Relaxed structures from a DFT study of Zn on Si's site next to interstitial Li in Si (Fd-3m)

They can include metastable forms and reference structures, such as a clean host or a free molecule. Learned potentials proposed many of the starting structures, and made any amorphous part.

A periodic cell (LiSi255Zn, net moment 1 μB), relaxed in HSE06:
257
Lattice="-10.8781 10.8781 10.8781 10.8781 -10.8781 10.8781 10.8781 10.8781 -10.8781" pbc="T T T"
Si 10.813 8.096 -8.096
Si 9.488 6.742 -6.742
Si 10.881 5.411 -5.411
Si 8.145 8.161 -5.43
Si 4.075 4.079 -4.077
Si 9.515 4.062 -4.062
Si 14.952 4.08 -4.08
Si 6.792 6.796 -4.073
Si 12.236 6.799 -4.076
Si 4.077 9.518 -4.079
Si 9.518 9.518 -4.08
Si 6.802 12.237 -4.087
Si 5.441 2.722 -2.72
Si 10.88 2.71 -2.71
Si 16.312 2.723 -2.723
Si 2.714 5.435 -2.715
Si 8.159 5.438 -2.717
Si 13.596 5.441 -2.718
Si 5.434 8.159 -2.716
Si 10.876 8.16 -2.719
Si 2.718 10.877 -2.719
Si 8.157 10.879 -2.722
Si 5.44 13.595 -2.723
Si 4.081 1.374 -1.353
Si 9.518 1.355 -1.355
Si 14.959 1.36 -1.36
Si 6.799 4.082 -1.358
Si 12.238 4.078 -1.358
Si 4.077 6.798 -1.359
Si 9.519 6.799 -1.359
Si 1.359 9.516 -1.359
Si 6.799 9.519 -1.361
Si 4.081 12.235 -1.362
Si 1.358 14.954 -1.357
Si 5.44 0.006 -0.003
Si 10.88 0 0.001
Si 2.741 2.741 0.017
Si 8.159 2.72 0
Si 13.6 2.72 0.001
Si 0 5.435 -0.002
Si 10.878 5.439 0
Si 5.453 5.455 0.001
Si 2.718 8.157 0.001
Si 8.164 8.165 0
Si -0.001 10.875 0.001
Si 5.439 10.877 -0.001
Si 2.719 13.594 -0.002
Li 1.27 -1.271 1.313
Si 17.697 1.353 1.345
Si 4.094 -1.353 1.374
Si 9.52 -1.356 1.356
Si 14.959 -1.359 1.359
Si 1.419 1.363 1.355
Si 6.801 1.362 1.363
Si 12.24 1.361 1.361
Si 4.097 4.103 1.357
Si 9.519 4.08 1.36
Si 14.962 4.077 1.36
Si 1.358 6.796 1.359
Si 6.808 6.809 1.36
Si 12.238 6.799 1.361
Si -1.362 9.515 1.361
Si 4.078 9.517 1.358
Si 9.52 9.521 1.361
Si 1.356 12.236 1.356
Si 6.799 12.236 1.359
Si -1.363 14.954 1.363
Si 4.078 14.951 1.359
Si 1.352 17.661 1.374
Si 5.445 -2.725 2.727
Si 10.88 -2.712 2.712
Si 16.313 -2.722 2.72
Si 8.161 0.001 2.719
Si 13.599 0 2.719
Si 19.049 -0.025 2.705
Si 0.024 2.706 2.705
Si 5.45 2.734 2.718
Si 10.878 2.72 2.719
Si 16.329 2.71 2.71
Si -2.711 5.427 2.71
Si 2.722 5.443 2.72
Si 8.163 5.444 2.719
Si 13.599 5.438 2.72
Si -0.001 8.156 2.719
Si 5.44 8.16 2.719
Si 10.879 8.159 2.72
Si -2.721 10.877 2.72
Si 2.711 10.875 2.712
Si 8.158 10.878 2.721
Si -0.002 13.594 2.719
Si 5.438 13.595 2.719
Si 2.724 16.31 2.727
Si 2.781 0.064 2.782
Si 4.082 -4.083 4.083
Si 9.519 -4.066 4.066
Si 14.954 -4.08 4.08
Si 1.36 -1.36 4.086
Si 6.805 -1.358 4.082
Si 12.239 -1.359 4.079
Si 17.674 -1.358 4.075
Si -1.353 1.352 4.055
Si 4.135 1.39 4.136
Si 9.52 1.36 4.08
Si 14.963 1.359 4.074
Si 1.357 4.082 4.075
Si 6.807 4.086 4.083
Si 12.239 4.08 4.079
Si -1.36 6.793 4.074
Si 4.079 6.802 4.08
Si 9.518 6.803 4.08
Si -4.081 9.516 4.079
Si 1.358 9.516 4.079
Si 6.796 9.52 4.079
Si -1.361 12.235 4.08
Si 4.065 12.236 4.066
Si 1.357 14.951 4.082
Si 5.44 -5.441 5.442
Si 10.876 -5.419 5.42
Si 16.313 -5.44 5.441
Si 2.722 -2.723 5.44
Si 8.161 -2.719 5.439
Si 13.596 -2.72 5.441
Si -0.005 0.004 5.436
Si 10.879 -0.001 5.439
Si 16.315 -0.002 5.439
Si -2.713 2.712 5.426
Si 2.716 2.732 5.448
Si 8.162 2.719 5.441
Si 13.599 2.717 5.435
Si 0.002 5.441 5.439
Si 5.44 5.442 5.441
Si 10.874 5.439 5.438
Si -2.718 8.157 5.435
Si 2.719 8.16 5.441
Si 8.158 8.161 5.441
Si -5.44 10.881 5.438
Si 0 10.876 5.439
Si 5.418 10.879 5.42
Si -2.72 13.594 5.441
Si 2.718 13.594 5.439
Si 5.466 -0.004 5.467
Si 9.517 -6.768 6.77
Si 6.797 -4.075 6.798
Si 12.237 -4.08 6.799
Si 4.078 -1.359 6.802
Si 9.521 -1.36 6.8
Si 1.359 1.359 6.798
Si 6.816 1.362 6.816
Si 12.24 1.359 6.798
Si -1.36 4.076 6.791
Si 4.081 4.085 6.805
Si 9.519 4.079 6.8
Si 14.959 4.076 6.794
Si -4.077 6.797 6.794
Si 1.359 6.8 6.799
Si 6.798 6.802 6.801
Si 12.231 6.803 6.799
Si -1.36 9.516 6.798
Si 4.08 9.518 6.799
Si 9.505 9.533 6.801
Si -4.08 12.237 6.8
Si 1.359 12.235 6.8
Si 6.767 12.239 6.77
Si 10.852 -8.123 8.129
Si 8.122 10.904 8.129
Si 8.154 -5.435 8.155
Si 5.437 -2.719 8.16
Si 10.877 -2.722 8.16
Si 2.717 0.001 8.159
Si 8.168 -0.003 8.168
Si -0.002 2.72 8.157
Si 5.439 2.719 8.161
Si 10.878 2.718 8.158
Si -2.718 5.437 8.155
Si 2.719 5.443 8.162
Si 8.155 5.436 8.158
Si 13.587 5.433 8.152
Si -5.434 8.168 8.152
Si 0.001 8.16 8.159
Si 5.443 8.163 8.164
Si 10.857 8.163 8.167
Si -8.164 10.899 8.167
Si -2.719 10.877 8.158
Si 2.721 10.878 8.16
Si 6.78 -6.781 9.516
Si 12.233 -6.809 9.518
Si 4.07 -4.071 9.519
Si 9.517 -4.082 9.518
Si 1.356 -1.357 9.519
Si 6.799 -1.361 9.521
Si -1.359 1.358 9.516
Si 4.078 1.359 9.52
Si 9.522 1.359 9.523
Si -4.071 4.07 9.513
Si 1.359 4.078 9.517
Si 6.795 4.078 9.521
Si -6.76 6.759 9.49
Si -1.358 6.797 9.516
Si 4.079 6.8 9.519
Si 9.503 6.796 9.525
Si -9.48 9.479 9.484
Si -4.077 9.519 9.521
Si 1.361 9.519 9.519
Si 6.808 9.522 9.518
Si 8.146 -8.147 10.845
Zn 10.748 -10.749 10.861
Si 5.426 -5.427 10.877
Si 2.714 -2.714 10.879
Si 8.157 -2.722 10.879
Si -0.002 0.001 10.879
Si 5.438 -0.001 10.879
Si -2.716 2.715 10.88
Si 2.712 2.713 10.878
Si 8.157 2.718 10.878
Si -5.423 5.422 10.886
Si 0 5.438 10.878
Si 5.423 5.424 10.879
Si 10.871 5.437 10.875
Si -8.113 8.112 10.854
Si 8.136 8.136 10.895
Si -2.716 8.158 10.876
Si 2.721 8.159 10.879
Si 5.442 10.877 10.876
Si 9.524 -6.82 12.223
Si 6.8 -4.085 12.239
Si 4.079 -1.361 12.239
Si 1.356 1.357 12.239
Si 6.797 1.359 12.239
Si -1.359 4.079 12.237
Si 4.068 4.069 12.238
Si -4.074 6.799 12.237
Si 1.36 6.799 12.236
Si 6.775 6.78 12.236
Si 9.514 9.458 12.234
Si 5.439 -2.722 13.598
Si 2.718 -0.002 13.598
Si -0.001 2.719 13.599
Si 5.434 2.715 13.598
Si -2.718 5.439 13.597
Si 2.717 5.437 13.597
Si 8.143 5.428 13.596
Si 6.803 -6.803 14.95
Si 4.077 -4.078 14.96
Si 1.356 -1.356 14.958
Si -1.363 1.363 14.959
Si 4.075 1.359 14.958
Si -4.081 4.08 14.953
Si 1.357 4.081 14.957
Si 6.791 4.071 14.961
Si 5.44 -5.441 16.313
Si 2.713 -2.714 16.321
Si -0.003 0.002 16.319
Si -2.725 2.724 16.315
Si 2.716 2.719 16.319
Si 4.074 -1.353 17.677
Si 1.345 1.372 17.68
Si -1.408 1.407 20.307

A periodic cell (LiSi255Zn, charge -1), relaxed in HSE06:
257
Lattice="-10.8781 10.8781 10.8781 10.8781 -10.8781 10.8781 10.8781 10.8781 -10.8781" pbc="T T T"
Si 8.159 10.852 -8.157
Si 10.806 8.115 -8.115
Si 9.495 6.753 -6.753
Si 10.879 5.416 -5.416
Si 8.145 8.161 -5.433
Si 5.429 10.875 -5.431
Si 4.074 4.076 -4.076
Si 9.515 4.064 -4.065
Si 14.955 4.079 -4.079
Si 6.793 6.796 -4.074
Si 12.236 6.8 -4.078
Si 4.072 9.518 -4.073
Si 9.519 9.518 -4.083
Si 6.799 12.237 -4.084
Si 5.431 2.714 -2.714
Si 10.879 2.711 -2.711
Si 16.317 2.723 -2.723
Si 2.711 5.43 -2.712
Si 8.156 5.436 -2.716
Si 13.596 5.441 -2.72
Si 5.433 8.157 -2.716
Si 10.876 8.159 -2.72
Si 2.714 10.877 -2.715
Si 8.158 10.877 -2.722
Si 5.441 13.594 -2.722
Si 4.061 1.359 -1.359
Si 9.516 1.356 -1.356
Si 14.962 1.359 -1.36
Si 6.794 4.078 -1.359
Si 12.238 4.078 -1.358
Si 4.076 6.795 -1.359
Si 9.517 6.798 -1.359
Si 1.357 9.516 -1.358
Si 6.799 9.518 -1.361
Si 4.079 12.237 -1.36
Si 1.359 14.96 -1.359
Si 5.431 0.005 -0.005
Si 10.879 0 0
Si 16.326 0 -0.001
Si 2.721 2.719 0.026
Si 8.156 2.719 0.001
Si 13.601 2.719 -0.001
Si -0.001 5.43 -0.001
Si 5.447 5.449 0.003
Si 10.878 5.439 0.001
Si 2.718 8.155 0.001
Si 8.163 8.163 0.001
Si -0.001 10.877 0
Si 5.439 10.877 0
Si 2.718 13.598 -0.002
Li 1.263 -1.264 1.263
Si 4.075 -1.359 1.359
Si 9.518 -1.356 1.356
Si 14.962 -1.359 1.358
Si 20.391 -1.361 1.361
Si 1.36 1.364 1.361
Si 6.795 1.359 1.36
Si 12.24 1.358 1.358
Si 17.695 1.357 1.354
Si 4.086 4.091 1.352
Si 9.517 4.079 1.36
Si 14.96 4.078 1.36
Si 1.358 6.793 1.358
Si 6.805 6.806 1.359
Si 12.237 6.799 1.362
Si -1.358 9.516 1.358
Si 4.078 9.516 1.359
Si 9.52 9.52 1.362
Si 1.356 12.238 1.356
Si 6.799 12.236 1.361
Si -1.359 14.96 1.36
Si 4.078 14.956 1.359
Si 1.358 17.68 1.359
Si 5.435 -2.719 2.718
Si 10.879 -2.712 2.712
Si 16.317 -2.722 2.721
Si 8.158 0.002 2.718
Si 13.601 -0.002 2.718
Si 0.025 2.719 2.721
Si 5.445 2.732 2.717
Si 10.878 2.715 2.714
Si 16.326 2.711 2.712
Si -2.712 5.43 2.712
Si 2.721 5.438 2.721
Si 8.162 5.444 2.721
Si 13.599 5.436 2.718
Si 0.001 8.155 2.718
Si 5.441 8.16 2.721
Si 10.879 8.16 2.723
Si -2.716 10.877 2.714
Si 2.712 10.877 2.712
Si 8.159 10.879 2.723
Si -0.002 13.598 2.718
Si 5.436 13.598 2.718
Si 2.718 16.321 2.718
Si 2.762 0.071 2.763
Si 4.079 -4.08 4.08
Si 9.519 -4.068 4.067
Si 14.956 -4.08 4.079
Si 1.358 -1.359 4.076
Si 6.8 -1.359 4.078
Si 12.239 -1.359 4.079
Si 17.665 -1.352 4.086
Si -1.36 1.359 4.062
Si 4.124 1.383 4.125
Si 9.519 1.36 4.08
Si 14.961 1.359 4.076
Si -4.077 4.076 4.074
Si 1.351 4.091 4.086
Si 6.804 4.085 4.082
Si 12.237 4.073 4.072
Si -1.36 6.795 4.076
Si 4.079 6.8 4.079
Si 9.518 6.802 4.083
Si -4.073 9.518 4.072
Si 1.359 9.516 4.079
Si 6.799 9.518 4.083
Si -1.361 12.237 4.08
Si 4.067 12.236 4.067
Si 1.358 14.956 4.078
Si 5.439 -5.44 5.439
Si 10.875 -5.423 5.422
Si 16.312 -5.442 5.442
Si 2.718 -2.719 5.435
Si 8.158 -2.718 5.437
Si 13.596 -2.722 5.442
Si -0.005 0.005 5.431
Si 10.878 0 5.439
Si -2.715 2.714 5.432
Si 2.716 2.732 5.446
Si 8.162 2.722 5.442
Si 13.598 2.715 5.434
Si 0.003 5.449 5.448
Si 5.442 5.444 5.442
Si 10.881 5.43 5.429
Si -2.716 8.157 5.434
Si 2.721 8.16 5.442
Si 8.166 8.166 5.448
Si -5.431 10.875 5.429
Si 0 10.877 5.439
Si 5.422 10.881 5.422
Si -2.722 13.594 5.442
Si 2.718 13.597 5.437
Si 5.461 -0.001 5.462
Si 9.522 -6.777 6.776
Si 6.798 -4.077 6.799
Si 12.238 -4.083 6.8
Si 4.078 -1.359 6.8
Si 9.52 -1.361 6.799
Si 1.359 1.359 6.796
Si 6.813 1.362 6.813
Si 12.238 1.361 6.799
Si -1.359 4.078 6.794
Si 4.081 4.085 6.804
Si 9.519 4.083 6.8
Si 14.959 4.074 6.793
Si -4.075 6.796 6.793
Si 1.359 6.806 6.805
Si 6.802 6.803 6.802
Si 12.229 6.792 6.787
Si -1.361 9.518 6.799
Si 4.082 9.518 6.8
Si 9.52 9.524 6.817
Si -4.084 12.237 6.8
Si 1.36 12.236 6.8
Si 6.776 12.233 6.776
Si 10.848 -8.14 8.14
Si 13.595 5.432 8.146
Si -5.433 8.161 8.146
Si 8.139 10.908 8.14
Si 8.155 -5.439 8.155
Si 5.436 -2.718 8.159
Si 10.877 -2.724 8.159
Si 2.718 0.002 8.158
Si 8.167 -0.001 8.167
Si 0 2.719 8.156
Si 5.441 2.722 8.162
Si 10.878 2.722 8.159
Si -2.716 5.436 8.156
Si 2.72 5.444 8.163
Si 8.164 5.446 8.164
Si 0 8.163 8.163
Si 5.448 8.166 8.167
Si 10.904 8.156 8.159
Si -8.157 10.852 8.159
Si -2.723 10.877 8.159
Si 2.723 10.879 8.159
Si 9.464 -9.465 9.465
Si 6.776 -6.777 9.523
Si 12.232 -6.818 9.521
Si 4.067 -4.068 9.52
Si 9.518 -4.085 9.519
Si 1.356 -1.356 9.518
Si 6.799 -1.361 9.52
Si -1.356 1.356 9.516
Si 4.079 1.36 9.519
Si 9.522 1.362 9.522
Si -4.065 4.064 9.516
Si 1.36 4.079 9.517
Si 6.8 4.083 9.519
Si -6.754 6.753 9.495
Si -1.36 6.798 9.518
Si 4.083 6.802 9.519
Si 9.518 6.816 9.519
Si -4.083 9.518 9.519
Si 1.362 9.52 9.52
Si 6.817 9.524 9.521
Zn 10.794 -10.795 10.795
Si 8.139 -8.14 10.848
Si -8.116 8.115 10.807
Si 5.422 -5.423 10.875
Si 2.712 -2.712 10.879
Si 8.159 -2.724 10.877
Si -0.001 0 10.879
Si 5.439 0 10.879
Si -2.711 2.711 10.879
Si 2.714 2.715 10.879
Si 8.158 2.722 10.879
Si -5.417 5.416 10.879
Si 0 5.439 10.878
Si 5.429 5.43 10.881
Si 10.873 5.447 10.873
Si -2.72 8.159 10.876
Si 2.722 8.16 10.879
Si 8.159 8.156 10.904
Si 9.52 -6.818 12.232
Si 6.799 -4.083 12.238
Si 4.078 -1.359 12.24
Si 1.357 1.358 12.24
Si 6.799 1.361 12.238
Si -1.359 4.078 12.239
Si 4.072 4.073 12.238
Si -4.079 6.8 12.237
Si 1.361 6.799 12.237
Si 6.786 6.792 12.23
Si 5.441 -2.722 13.596
Si 2.718 -0.002 13.601
Si -0.001 2.719 13.601
Si 5.433 2.715 13.599
Si -2.72 5.441 13.596
Si 2.717 5.436 13.599
Si 8.145 5.432 13.595
Si 4.079 -4.08 14.956
Si 1.358 -1.358 14.963
Si -1.36 1.359 14.963
Si 4.076 1.359 14.961
Si -4.08 4.079 14.955
Si 1.359 4.078 14.961
Si 6.793 4.074 14.96
Si 5.442 -5.442 16.312
Si 2.721 -2.722 16.318
Si -0.001 0 16.326
Si -2.723 2.723 16.317
Si 2.711 2.711 16.327
Si 4.086 -1.352 17.665
Si 1.353 1.357 17.695
Si 1.36 -1.361 20.392

A periodic cell (LiSi255Zn, net moment 1 μB), relaxed in DD-r2SCAN (8.5% exact exchange):
257
Lattice="-10.8755 10.8755 10.8755 10.8755 -10.8755 10.8755 10.8755 10.8755 -10.8755" pbc="T T T"
Si 10.808 8.099 -8.1
Si 9.486 6.744 -6.744
Si 10.878 5.412 -5.412
Si 8.143 8.16 -5.429
Si 9.513 4.063 -4.062
Si 14.949 4.08 -4.079
Si 6.79 6.795 -4.072
Si 12.233 6.798 -4.075
Si 4.076 9.516 -4.078
Si 9.515 9.516 -4.079
Si 6.799 12.234 -4.086
Si 5.439 2.722 -2.719
Si 10.877 2.71 -2.71
Si 16.308 2.723 -2.723
Si 2.713 5.434 -2.714
Si 8.156 5.438 -2.716
Si 13.592 5.44 -2.718
Si 5.433 8.157 -2.716
Si 10.873 8.158 -2.718
Si 2.717 10.875 -2.718
Si 8.155 10.877 -2.721
Si 5.439 13.592 -2.722
Si 4.078 1.373 -1.354
Si 9.515 1.356 -1.355
Si 14.955 1.361 -1.36
Si 6.797 4.081 -1.357
Si 12.235 4.078 -1.358
Si 4.076 6.797 -1.359
Si 9.516 6.798 -1.359
Si 1.358 9.514 -1.359
Si 6.797 9.517 -1.361
Si 4.079 12.233 -1.362
Si 1.357 14.951 -1.357
Si 5.438 0.007 -0.003
Si 10.877 0.001 0.001
Si 2.737 2.739 0.017
Si 8.156 2.72 0
Si 13.596 2.72 0
Si 10.875 5.438 0
Si 5.45 5.453 0.001
Si 2.717 8.156 0.001
Si 8.161 8.163 0
Si -0.001 10.874 0.001
Si 5.437 10.875 0
Si 2.718 13.591 -0.002
Li 1.274 -1.274 1.312
Si 1.407 1.361 1.348
Si 17.691 1.354 1.345
Si 4.092 -1.353 1.371
Si 9.517 -1.356 1.356
Si 14.955 -1.358 1.358
Si 6.799 1.362 1.362
Si 12.237 1.361 1.36
Si 4.094 4.1 1.357
Si 9.516 4.08 1.36
Si 14.957 4.077 1.36
Si 1.357 6.795 1.358
Si 6.805 6.808 1.359
Si 12.234 6.798 1.36
Si -1.362 9.514 1.36
Si 4.077 9.515 1.358
Si 9.517 9.519 1.36
Si 1.355 12.233 1.356
Si 6.797 12.234 1.359
Si 4.077 14.948 1.359
Si -1.362 14.952 1.362
Si 1.353 17.659 1.371
Si 5.443 -2.723 2.725
Si 10.877 -2.712 2.712
Si 16.309 -2.721 2.719
Si 8.159 0.002 2.718
Si 13.595 0 2.718
Si 19.043 -0.022 2.704
Si 0.021 2.707 2.704
Si 5.448 2.734 2.717
Si 10.875 2.72 2.719
Si 16.323 2.711 2.71
Si -2.712 5.427 2.71
Si 2.721 5.441 2.719
Si 8.16 5.443 2.719
Si 13.595 5.438 2.719
Si -0.001 8.155 2.718
Si 5.438 8.159 2.719
Si 10.876 8.158 2.72
Si -2.72 10.876 2.719
Si 2.711 10.874 2.712
Si 8.156 10.876 2.721
Si -0.002 13.592 2.718
Si 5.436 13.592 2.718
Si 2.723 16.308 2.725
Si 2.776 0.067 2.776
Si 4.08 -4.081 4.081
Si 9.517 -4.066 4.067
Si 14.95 -4.079 4.079
Si 1.359 -1.359 4.084
Si 6.802 -1.357 4.08
Si 12.236 -1.358 4.078
Si 17.67 -1.357 4.074
Si -1.354 1.353 4.055
Si 4.131 1.389 4.131
Si 9.518 1.36 4.079
Si 14.958 1.359 4.073
Si 1.357 4.081 4.074
Si 6.804 4.086 4.082
Si 12.236 4.079 4.078
Si -1.36 6.792 4.073
Si 4.078 6.8 4.079
Si 9.515 6.802 4.079
Si -4.08 9.515 4.078
Si 1.358 9.515 4.078
Si 6.794 9.518 4.078
Si -1.361 12.233 4.079
Si 4.065 12.234 4.067
Si 1.356 14.948 4.08
Si 5.439 -5.439 5.44
Si 10.873 -5.42 5.421
Si 16.309 -5.439 5.439
Si 2.72 -2.721 5.438
Si 8.158 -2.718 5.437
Si 13.592 -2.719 5.439
Si -0.005 0.005 5.434
Si 10.876 0 5.438
Si 16.31 -0.002 5.438
Si -2.714 2.713 5.426
Si 2.715 2.731 5.446
Si 8.159 2.719 5.439
Si 13.595 2.717 5.434
Si 0.001 5.44 5.438
Si 5.438 5.442 5.439
Si 10.872 5.438 5.437
Si -2.717 8.156 5.434
Si 2.719 8.158 5.439
Si 8.156 8.161 5.44
Si -5.439 10.879 5.437
Si 0 10.875 5.438
Si 5.419 10.877 5.421
Si -2.72 13.591 5.439
Si 2.717 13.592 5.437
Si 5.463 -0.003 5.463
Si 9.515 -6.77 6.772
Si 14.949 -6.797 6.799
Si 6.795 -4.074 6.796
Si 12.234 -4.079 6.797
Si 4.077 -1.358 6.8
Si 9.518 -1.359 6.798
Si 1.359 1.36 6.796
Si 6.812 1.362 6.813
Si 12.236 1.359 6.797
Si -1.359 4.075 6.79
Si 4.08 4.085 6.803
Si 9.516 4.079 6.799
Si 14.955 4.075 6.792
Si -4.076 6.795 6.792
Si 1.359 6.799 6.798
Si 6.797 6.801 6.799
Si 12.228 6.802 6.798
Si -1.36 9.515 6.796
Si 4.078 9.516 6.797
Si 9.503 9.53 6.801
Si -4.079 12.235 6.799
Si 1.359 12.233 6.798
Si 6.769 12.236 6.772
Si 10.848 -8.126 8.133
Si 13.584 5.433 8.15
Si -5.433 8.166 8.15
Si 8.125 10.902 8.133
Si 8.152 -5.434 8.153
Si 5.435 -2.717 8.158
Si 10.874 -2.721 8.157
Si 2.717 0.002 8.157
Si 8.165 -0.002 8.166
Si -0.002 2.72 8.155
Si 5.437 2.719 8.159
Si 10.875 2.718 8.156
Si -2.717 5.436 8.153
Si 2.718 5.442 8.16
Si 8.153 5.436 8.156
Si 0 8.158 8.157
Si 5.441 8.161 8.161
Si 10.858 8.165 8.167
Si -8.165 10.893 8.167
Si -2.719 10.875 8.156
Si 2.72 10.876 8.157
Si 6.781 -6.782 9.514
Si 12.23 -6.807 9.516
Si 4.07 -4.071 9.517
Si 9.514 -4.08 9.516
Si 1.356 -1.356 9.516
Si 6.797 -1.36 9.518
Si -1.359 1.358 9.514
Si 4.077 1.359 9.517
Si 9.519 1.36 9.521
Si -4.07 4.069 9.511
Si 1.358 4.078 9.515
Si 6.794 4.078 9.518
Si -6.759 6.759 9.488
Si -1.358 6.796 9.514
Si 4.078 6.799 9.517
Si 9.502 6.797 9.522
Si -9.492 9.491 9.492
Si -4.076 9.518 9.519
Si 1.361 9.517 9.516
Si 6.806 9.52 9.516
Si 8.147 -8.147 10.843
Si -8.115 8.115 10.844
Zn 10.759 -10.76 10.857
Si 5.426 -5.427 10.874
Si 10.876 -5.441 10.873
Si 2.713 -2.714 10.876
Si 8.155 -2.721 10.876
Si -0.002 0.001 10.876
Si 5.437 0 10.876
Si -2.715 2.715 10.877
Si 2.712 2.714 10.875
Si 8.155 2.719 10.875
Si -5.423 5.422 10.883
Si 0 5.437 10.875
Si 5.422 5.425 10.877
Si 10.868 5.438 10.873
Si 8.136 8.138 10.893
Si -2.716 8.157 10.874
Si 2.719 8.158 10.876
Si 5.44 10.875 10.873
Si 9.521 -6.816 12.221
Si 6.798 -4.082 12.235
Si 4.077 -1.359 12.236
Si 1.356 1.358 12.236
Si 6.795 1.359 12.235
Si -1.359 4.078 12.235
Si 4.067 4.07 12.235
Si -4.073 6.798 12.235
Si 1.36 6.798 12.233
Si 6.775 6.78 12.232
Si 9.514 9.469 12.224
Si 5.437 -2.72 13.595
Si 2.717 -0.001 13.595
Si -0.001 2.719 13.596
Si 5.432 2.715 13.594
Si -2.717 5.439 13.594
Si 2.716 5.436 13.594
Si 8.141 5.427 13.593
Si 6.801 -6.801 14.947
Si 4.076 -4.077 14.956
Si 1.355 -1.355 14.955
Si -1.363 1.362 14.955
Si 4.073 1.359 14.955
Si -4.08 4.079 14.95
Si 1.357 4.081 14.954
Si 6.789 4.071 14.958
Si 5.438 -5.439 16.31
Si 2.712 -2.713 16.317
Si -0.004 0.003 16.317
Si -2.724 2.723 16.312
Si 2.714 2.718 16.315
Si 4.073 -1.353 17.673
Si 1.345 1.371 17.677
Si -1.396 1.395 20.318
